Relaxed structures: Pna21 BeSiN2(010) on F-43m InSb(110)

4 cells of BeSiN2(010) on 3 of InSb(110), with [001] along [1-10]; the film is strained by −1.2% and −1.5% in the plane and +0.7% along its normal. The learned potential PET-MAD placed the film on the substrate, for up to three pairs of terminations. DFT then relaxed up to 6 Å on each side of the interface, with the rest of the substrate held and the rest of the film rigid, and the same atoms of each slab alone.

The strained slab of Pna21 BeSiN2(010) alone (48 Be, 96 N and 48 Si atoms), relaxed in r2SCAN+rVV10:
192
Lattice="4.6157 0 0 0 19.5826 0 0 0 30.24" pbc="T T F"
N 3.152 0.726 7.147
N 3.152 5.622 7.147
N 3.152 10.518 7.147
N 3.152 15.413 7.147
N 0.81 3.958 7.221
N 0.81 8.854 7.221
N 0.81 13.749 7.221
N 0.81 18.645 7.221
Be 0.096 0.564 7.357
Si 2.441 4.184 7.399
Be 0.096 5.459 7.357
Si 2.441 9.079 7.399
Be 0.096 10.355 7.357
Si 2.441 13.975 7.399
Be 0.096 15.25 7.357
Si 2.441 18.871 7.399
Be 2.528 1.516 8.542
Be 2.528 6.412 8.542
Be 2.528 11.307 8.542
Be 2.529 16.203 8.542
N 0.779 1.479 8.632
Si 0.224 3.103 8.586
N 3.101 3.138 8.584
N 0.779 6.375 8.632
Si 0.224 7.999 8.586
N 3.102 8.033 8.584
N 0.779 11.271 8.632
Si 0.224 12.895 8.586
N 3.101 12.929 8.584
N 0.779 16.166 8.632
Si 0.224 17.79 8.586
N 3.102 17.825 8.584
N 0.767 3.92 10.046
N 0.766 8.815 10.047
N 0.767 13.711 10.046
N 0.766 18.607 10.047
Si 0.216 0.66 10.071
N 3.095 0.699 10.081
Be 2.515 3.939 10.089
Si 0.215 5.556 10.071
N 3.094 5.594 10.081
Be 2.515 8.835 10.089
Si 0.216 10.451 10.071
N 3.095 10.49 10.081
Be 2.515 13.73 10.09
Si 0.215 15.347 10.071
N 3.094 15.386 10.081
Be 2.515 18.626 10.089
N 0.787 1.464 11.494
Si 2.525 1.5 11.502
Be 0.212 3.121 11.506
N 3.08 3.13 11.523
N 0.787 6.359 11.494
Si 2.525 6.395 11.502
Be 0.212 8.017 11.506
N 3.08 8.026 11.523
N 0.787 11.255 11.494
Si 2.525 11.291 11.502
Be 0.212 12.913 11.506
N 3.08 12.921 11.523
N 0.787 16.15 11.494
Si 2.525 16.186 11.502
Be 0.212 17.808 11.506
N 3.08 17.817 11.523
Be 0.212 0.675 12.947
N 3.079 0.682 12.93
Si 2.524 3.951 12.949
Be 0.212 5.57 12.947
N 3.079 5.577 12.93
Si 2.524 8.847 12.949
Be 0.212 10.466 12.947
N 3.079 10.473 12.93
Si 2.524 13.742 12.949
Be 0.212 15.362 12.947
N 3.079 15.369 12.93
Si 2.524 18.638 12.949
N 0.787 3.906 12.967
N 0.787 8.801 12.967
N 0.787 13.697 12.967
N 0.787 18.593 12.967
N 0.77 1.479 14.413
Be 2.518 1.487 14.397
Si 0.216 3.106 14.394
N 3.095 3.151 14.377
N 0.77 6.374 14.413
Be 2.518 6.382 14.397
Si 0.216 8.001 14.394
N 3.095 8.046 14.377
N 0.77 11.27 14.413
Be 2.518 11.278 14.397
Si 0.216 12.897 14.394
N 3.095 12.942 14.377
N 0.77 16.166 14.413
Be 2.518 16.174 14.397
Si 0.216 17.793 14.394
N 3.095 17.837 14.377
Si 0.215 0.658 15.84
N 0.77 3.927 15.821
Be 2.519 3.934 15.838
Si 0.215 5.554 15.84
N 0.77 8.823 15.821
Be 2.519 8.829 15.838
Si 0.215 10.449 15.84
N 0.77 13.719 15.821
Be 2.519 13.725 15.838
Si 0.215 15.345 15.84
N 0.77 18.614 15.821
Be 2.519 18.62 15.838
N 3.094 0.703 15.856
N 3.094 5.598 15.856
N 3.094 10.494 15.856
N 3.094 15.39 15.856
N 0.786 1.458 17.268
Si 2.523 1.503 17.284
Be 0.213 3.123 17.286
N 3.079 3.129 17.304
N 0.786 6.354 17.268
Si 2.523 6.398 17.284
Be 0.213 8.018 17.286
N 3.079 8.025 17.304
N 0.786 11.249 17.268
Si 2.523 11.294 17.284
Be 0.213 12.914 17.286
N 3.079 12.92 17.304
N 0.786 16.145 17.268
Si 2.523 16.19 17.284
Be 0.213 17.81 17.286
N 3.079 17.816 17.304
Be 0.212 0.675 18.728
N 3.079 0.682 18.71
N 0.79 3.911 18.741
Si 2.524 3.951 18.73
Be 0.212 5.57 18.728
N 3.079 5.577 18.71
N 0.79 8.807 18.741
Si 2.524 8.847 18.73
Be 0.212 10.466 18.728
N 3.079 10.473 18.71
N 0.79 13.702 18.741
Si 2.524 13.742 18.73
Be 0.212 15.362 18.728
N 3.079 15.369 18.71
N 0.79 18.598 18.741
Si 2.524 18.638 18.73
Be 2.515 1.492 20.129
N 3.099 3.149 20.148
Be 2.515 6.388 20.129
N 3.099 8.045 20.148
Be 2.515 11.284 20.129
N 3.099 12.941 20.148
Be 2.515 16.179 20.129
N 3.099 17.836 20.148
N 0.767 1.473 20.184
Si 0.217 3.107 20.157
N 0.767 6.369 20.184
Si 0.217 8.003 20.157
N 0.767 11.264 20.184
Si 0.217 12.898 20.157
N 0.767 16.16 20.184
Si 0.217 17.794 20.157
Si 0.224 0.656 21.638
N 3.104 0.695 21.642
N 0.778 3.928 21.597
Si 0.224 5.552 21.638
N 3.104 5.591 21.642
N 0.778 8.824 21.597
Si 0.224 10.447 21.638
N 3.104 10.486 21.642
N 0.778 13.72 21.597
Si 0.224 15.343 21.638
N 3.104 15.382 21.642
N 0.778 18.615 21.597
Be 2.53 3.97 21.687
Be 2.53 8.866 21.687
Be 2.53 13.761 21.687
Be 2.53 18.657 21.687
Si 2.441 1.742 22.817
Si 2.441 6.637 22.817
Si 2.441 11.533 22.817
Si 2.441 16.429 22.817
Be 0.094 3.004 22.853
Be 0.094 7.899 22.853
Be 0.094 12.795 22.853
Be 0.094 17.691 22.853
N 0.811 1.514 23.004
N 0.811 6.41 23.004
N 0.811 11.305 23.004
N 0.811 16.201 23.004
N 3.155 3.179 23.074
N 3.155 8.075 23.074
N 3.155 12.971 23.074
N 3.155 17.866 23.074

The interface (48 Be, 30 In, 96 N, 30 Sb and 48 Si atoms), relaxed in r2SCAN+rVV10:
252
Lattice="4.6157 0 0 0 19.5826 0 0 0 53.76" pbc="T T F"
Sb 0 5.098 7.374
Sb 0 11.625 7.374
Sb 0 18.153 7.374
In 2.305 3.734 8.192
In 2.305 10.262 8.192
In 2.305 16.789 8.192
In 0.006 6.472 9.875
In 0.006 13 9.875
In 0.006 19.527 9.875
Sb 2.314 1.583 9.97
Sb 2.314 8.11 9.97
Sb 2.314 14.638 9.97
In 2.308 3.264 12.244
Sb 0 4.896 12.244
In 2.308 9.791 12.244
Sb 0 11.423 12.244
In 2.308 16.319 12.244
Sb 0 17.951 12.244
In 0 0 14.552
Sb 2.308 1.632 14.552
In 0 6.527 14.552
Sb 2.308 8.159 14.552
In 0 13.055 14.552
Sb 2.308 14.687 14.552
In 2.308 3.264 16.86
Sb 0 4.896 16.86
In 2.308 9.791 16.86
Sb 0 11.423 16.86
In 2.308 16.319 16.86
Sb 0 17.951 16.86
In 0 0 19.167
Sb 2.308 1.632 19.167
In 0 6.527 19.167
Sb 2.308 8.159 19.167
In 0 13.055 19.167
Sb 2.308 14.687 19.167
In 2.308 3.264 21.475
Sb 0 4.896 21.475
In 2.308 9.791 21.475
Sb 0 11.423 21.475
In 2.308 16.319 21.475
Sb 0 17.951 21.475
In 0 0 23.783
Sb 2.308 1.632 23.783
In 0 6.527 23.783
Sb 2.308 8.159 23.783
In 0 13.055 23.783
Sb 2.308 14.687 23.783
In 2.202 3.395 25.974
Sb 0.033 17.763 26.032
Sb 4.513 4.985 26.122
Sb 4.588 11.462 26.072
In 2.284 9.804 26.162
In 2.355 16.018 26.364
Sb 4.454 13.879 27.589
In 4.527 0.258 27.891
Sb 2.245 1.736 28.176
In 4.138 6.466 28.466
Sb 1.898 8.051 28.6
In 2.223 12.511 28.689
N 4.561 0.79 30.448
Si 1.553 10.735 30.427
Si 1.626 0.813 30.502
Si 1.643 5.74 30.503
N 4.538 5.738 30.458
N 2.239 9.057 30.483
N 4.507 10.66 30.515
N 4.538 15.591 30.495
N 2.282 4.176 30.558
N 2.281 13.952 30.584
N 2.29 18.82 30.554
Be 3.873 4.276 30.747
Be 3.919 14.114 30.703
Si 1.531 15.464 30.697
Be 3.883 9.262 30.756
Be 3.882 18.962 30.777
Be 3.96 1.672 31.825
N 2.223 1.693 31.89
Si 1.669 3.314 31.906
N 4.544 3.338 31.95
N 2.206 6.606 31.914
Be 3.946 6.587 31.891
Si 1.633 8.213 31.933
N 4.517 8.239 31.945
N 2.208 11.464 31.914
Be 3.951 11.479 31.863
N 2.238 16.394 31.926
Be 3.971 16.408 31.881
Si 1.668 18.028 31.923
Si 1.663 13.079 31.972
N 4.543 13.148 31.964
N 4.549 18.022 31.995
N 2.22 9.015 33.348
Be 1.654 0.877 33.375
N 4.523 0.883 33.397
N 2.223 4.103 33.373
Si 3.962 4.131 33.393
Be 1.646 5.755 33.386
N 4.513 5.772 33.386
Si 3.959 9.051 33.399
Be 1.639 10.673 33.375
N 4.515 10.672 33.411
N 2.23 13.898 33.393
Si 3.97 13.941 33.408
Be 1.649 15.559 33.423
N 4.527 15.568 33.414
N 2.229 18.795 33.39
Si 3.967 18.838 33.414
N 2.227 1.661 34.845
Si 3.965 1.694 34.821
Be 1.652 3.313 34.824
N 4.52 3.327 34.818
N 2.222 6.557 34.841
Si 3.961 6.583 34.821
Be 1.647 8.211 34.827
N 4.515 8.217 34.809
N 2.224 11.45 34.846
Si 3.961 11.487 34.83
Be 1.651 13.106 34.842
N 4.521 13.115 34.824
N 2.228 16.348 34.85
Si 3.966 16.389 34.832
Be 1.652 18.012 34.831
N 4.522 18.015 34.833
Si 1.655 0.855 36.274
N 4.534 0.9 36.257
N 2.21 4.124 36.292
Be 3.958 4.131 36.276
Si 1.655 5.751 36.274
N 4.534 5.795 36.257
N 2.21 9.019 36.292
Be 3.958 9.027 36.276
Si 1.655 10.646 36.274
N 4.534 10.691 36.257
N 2.21 13.915 36.292
Be 3.958 13.923 36.276
Si 1.655 15.542 36.274
N 4.534 15.587 36.257
N 2.21 18.811 36.292
Be 3.958 18.818 36.276
N 2.21 1.676 37.7
Be 3.958 1.683 37.718
Si 1.655 3.303 37.719
N 4.534 3.348 37.735
N 2.21 6.572 37.7
Be 3.958 6.578 37.718
Si 1.655 8.198 37.719
N 4.534 8.243 37.735
N 2.21 11.468 37.7
Be 3.958 11.474 37.718
Si 1.655 13.094 37.719
N 4.534 13.139 37.735
N 2.21 16.363 37.7
Be 3.958 16.37 37.718
Si 1.655 17.99 37.719
N 4.534 18.035 37.735
N 2.226 4.103 39.147
N 2.226 8.999 39.147
N 2.226 13.894 39.147
N 2.226 18.79 39.147
Be 1.652 0.872 39.165
N 4.519 0.878 39.183
Si 3.963 4.148 39.163
Be 1.652 5.768 39.165
N 4.519 5.774 39.183
Si 3.963 9.043 39.163
Be 1.652 10.663 39.165
N 4.519 10.67 39.183
Si 3.963 13.939 39.163
Be 1.652 15.559 39.165
N 4.519 15.565 39.183
Si 3.963 18.835 39.163
N 2.227 1.655 40.627
Si 3.963 1.7 40.609
Be 1.651 3.32 40.607
N 4.518 3.327 40.59
N 2.227 6.551 40.627
Si 3.963 6.596 40.609
Be 1.651 8.215 40.607
N 4.518 8.222 40.59
N 2.227 11.446 40.627
Si 3.963 11.492 40.609
Be 1.651 13.111 40.607
N 4.518 13.118 40.59
N 2.227 16.342 40.627
Si 3.963 16.387 40.609
Be 1.651 18.006 40.607
N 4.518 18.014 40.59
N 4.534 0.9 42.037
N 4.534 5.795 42.037
N 4.534 10.691 42.037
N 4.534 15.587 42.037
Si 1.655 0.855 42.054
N 2.209 4.125 42.065
Be 3.958 4.131 42.057
Si 1.655 5.751 42.054
N 2.209 9.021 42.065
Be 3.958 9.027 42.057
Si 1.655 10.646 42.054
N 2.209 13.916 42.065
Be 3.958 13.923 42.057
Si 1.655 15.542 42.054
N 2.209 18.812 42.065
Be 3.958 18.818 42.057
N 2.213 1.673 43.473
Be 3.952 1.693 43.453
Si 1.655 3.3 43.478
N 4.532 3.353 43.506
N 2.213 6.569 43.473
Be 3.952 6.588 43.453
Si 1.655 8.196 43.478
N 4.532 8.248 43.506
N 2.213 11.465 43.473
Be 3.952 11.484 43.453
Si 1.655 13.092 43.478
N 4.532 13.144 43.506
N 2.213 16.36 43.473
Be 3.952 16.38 43.453
Si 1.655 17.987 43.478
N 4.532 18.04 43.506
N 2.229 4.088 44.925
N 2.229 8.984 44.925
N 2.229 13.88 44.925
N 2.229 18.775 44.925
Be 1.656 0.844 45.024
N 4.535 0.861 44.972
Si 3.963 4.147 44.956
Be 1.656 5.739 45.024
N 4.535 5.757 44.972
Si 3.963 9.042 44.956
Be 1.656 10.635 45.024
N 4.535 10.653 44.972
Si 3.963 13.938 44.956
Be 1.656 15.53 45.024
N 4.535 15.548 44.972
Si 3.963 18.834 44.956
Si 3.812 1.837 46.166
Be 1.558 3.115 46.163
Si 3.812 6.733 46.166
Be 1.558 8.01 46.163
Si 3.812 11.628 46.166
Be 1.558 12.906 46.163
Si 3.812 16.524 46.166
Be 1.558 17.802 46.163
N 4.578 3.31 46.327
N 4.578 8.205 46.327
N 4.578 13.101 46.327
N 4.578 17.997 46.327
N 2.215 1.664 46.397
N 2.215 6.56 46.397
N 2.215 11.456 46.397
N 2.215 16.351 46.397

The strained slab of Pna21 BeSiN2(010) alone (48 Be, 96 N and 48 Si atoms), relaxed in r2SCAN+rVV10:
192
Lattice="4.6157 0 0 0 19.5826 0 0 0 30.24" pbc="T T F"
N 4.484 0.938 7.152
N 2.227 4.19 7.217
N 4.484 5.833 7.152
N 2.227 9.086 7.217
N 4.484 10.729 7.152
N 2.227 13.982 7.217
N 4.484 15.625 7.152
N 2.227 18.877 7.217
Si 1.468 0.772 7.372
Be 3.83 4.372 7.374
Si 1.468 5.668 7.372
Be 3.83 9.268 7.374
Si 1.468 10.563 7.372
Be 3.83 14.164 7.374
Si 1.468 15.459 7.371
Be 3.83 19.059 7.374
Be 3.923 1.759 8.522
Be 3.923 6.655 8.522
Be 3.923 11.551 8.522
Be 3.923 16.446 8.522
N 2.189 1.738 8.581
Si 1.619 3.353 8.593
N 4.497 3.4 8.629
N 2.189 6.634 8.581
Si 1.619 8.248 8.593
N 4.496 8.295 8.629
N 2.189 11.53 8.581
Si 1.619 13.144 8.593
N 4.497 13.191 8.629
N 2.189 16.426 8.58
Si 1.619 18.04 8.593
N 4.496 18.087 8.629
Be 1.607 0.903 10.092
N 4.483 0.924 10.08
N 2.183 4.142 10.052
Si 3.925 4.19 10.074
Be 1.607 5.799 10.093
N 4.483 5.82 10.08
N 2.184 9.038 10.052
Si 3.925 9.085 10.074
Be 1.607 10.694 10.092
N 4.483 10.715 10.08
N 2.184 13.934 10.052
Si 3.925 13.981 10.074
Be 1.607 15.59 10.092
N 4.483 15.611 10.08
N 2.184 18.829 10.052
Si 3.925 18.877 10.074
N 2.188 1.701 11.521
Si 3.927 1.738 11.502
Be 1.611 3.359 11.505
N 4.481 3.368 11.495
N 2.188 6.597 11.521
Si 3.927 6.634 11.502
Be 1.611 8.255 11.505
N 4.481 8.264 11.495
N 2.188 11.492 11.521
Si 3.927 11.53 11.502
Be 1.611 13.15 11.505
N 4.481 13.16 11.495
N 2.188 16.388 11.521
Si 3.927 16.425 11.502
Be 1.611 18.046 11.505
N 4.481 18.055 11.495
Si 1.617 0.896 12.949
N 4.496 0.941 12.932
Si 1.617 5.792 12.949
N 4.496 5.837 12.932
Si 1.617 10.688 12.949
N 4.496 10.732 12.932
Si 1.617 15.583 12.949
N 4.496 15.628 12.932
N 2.171 4.165 12.967
Be 3.919 4.173 12.951
N 2.171 9.061 12.967
Be 3.919 9.069 12.951
N 2.171 13.956 12.967
Be 3.919 13.964 12.951
N 2.171 18.852 12.967
Be 3.919 18.86 12.951
N 2.171 1.718 14.376
Be 3.92 1.724 14.393
Si 1.616 3.344 14.395
N 4.495 3.389 14.41
N 2.171 6.613 14.376
Be 3.92 6.62 14.393
Si 1.616 8.24 14.395
N 4.495 8.285 14.41
N 2.171 11.509 14.376
Be 3.92 11.515 14.393
Si 1.616 13.135 14.395
N 4.495 13.18 14.41
N 2.171 16.405 14.376
Be 3.92 16.411 14.393
Si 1.616 18.031 14.395
N 4.495 18.076 14.41
Be 1.614 0.913 15.841
N 2.187 4.144 15.823
Si 3.924 4.189 15.838
Be 1.614 5.809 15.841
N 2.187 9.04 15.823
Si 3.924 9.085 15.838
Be 1.614 10.705 15.841
N 2.187 13.936 15.823
Si 3.924 13.98 15.838
Be 1.614 15.6 15.841
N 2.187 18.831 15.823
Si 3.924 18.876 15.838
N 4.48 0.92 15.859
N 4.48 5.815 15.859
N 4.48 10.711 15.859
N 4.48 15.607 15.859
N 2.188 1.696 17.302
Si 3.925 1.742 17.285
Be 1.613 3.361 17.282
N 4.48 3.368 17.265
N 2.188 6.592 17.302
Si 3.925 6.637 17.285
Be 1.613 8.257 17.282
N 4.48 8.264 17.265
N 2.188 11.488 17.302
Si 3.925 11.533 17.285
Be 1.613 13.152 17.282
N 4.48 13.159 17.265
N 2.188 16.383 17.302
Si 3.925 16.428 17.285
Be 1.613 18.048 17.282
N 4.48 18.055 17.265
Si 1.617 0.896 18.73
N 4.496 0.941 18.712
N 2.171 4.166 18.74
Be 3.919 4.173 18.732
Si 1.617 5.792 18.73
N 4.496 5.837 18.712
N 2.171 9.062 18.74
Be 3.919 9.069 18.732
Si 1.617 10.688 18.73
N 4.496 10.732 18.712
N 2.171 13.957 18.74
Be 3.919 13.964 18.732
Si 1.617 15.583 18.73
N 4.496 15.628 18.712
N 2.171 18.853 18.74
Be 3.919 18.86 18.732
N 2.175 1.715 20.148
Be 3.913 1.734 20.128
N 2.175 6.611 20.148
Be 3.913 6.63 20.128
N 2.175 11.506 20.148
Be 3.913 11.525 20.128
N 2.175 16.402 20.148
Be 3.913 16.421 20.128
Si 1.616 3.342 20.154
N 4.493 3.394 20.182
Si 1.616 8.238 20.154
N 4.493 8.29 20.182
Si 1.616 13.133 20.154
N 4.493 13.185 20.182
Si 1.616 18.029 20.154
N 4.493 18.081 20.182
N 4.497 0.903 21.647
N 2.191 4.13 21.6
Si 3.925 4.188 21.631
N 4.497 5.798 21.647
N 2.191 9.025 21.6
Si 3.925 9.084 21.631
N 4.497 10.694 21.647
N 2.191 13.921 21.6
Si 3.925 13.979 21.631
N 4.497 15.59 21.647
N 2.191 18.817 21.6
Si 3.925 18.875 21.631
Be 1.617 0.885 21.7
Be 1.617 5.781 21.7
Be 1.617 10.676 21.7
Be 1.617 15.572 21.7
Si 3.774 1.878 22.841
Be 1.52 3.156 22.839
Si 3.774 6.774 22.841
Be 1.52 8.052 22.839
Si 3.774 11.67 22.841
Be 1.52 12.947 22.839
Si 3.774 16.565 22.841
Be 1.52 17.843 22.839
N 4.539 3.351 23.003
N 4.539 8.247 23.003
N 4.539 13.142 23.003
N 4.539 18.038 23.003
N 2.177 1.706 23.072
N 2.177 6.601 23.072
N 2.177 11.497 23.072
N 2.177 16.393 23.072
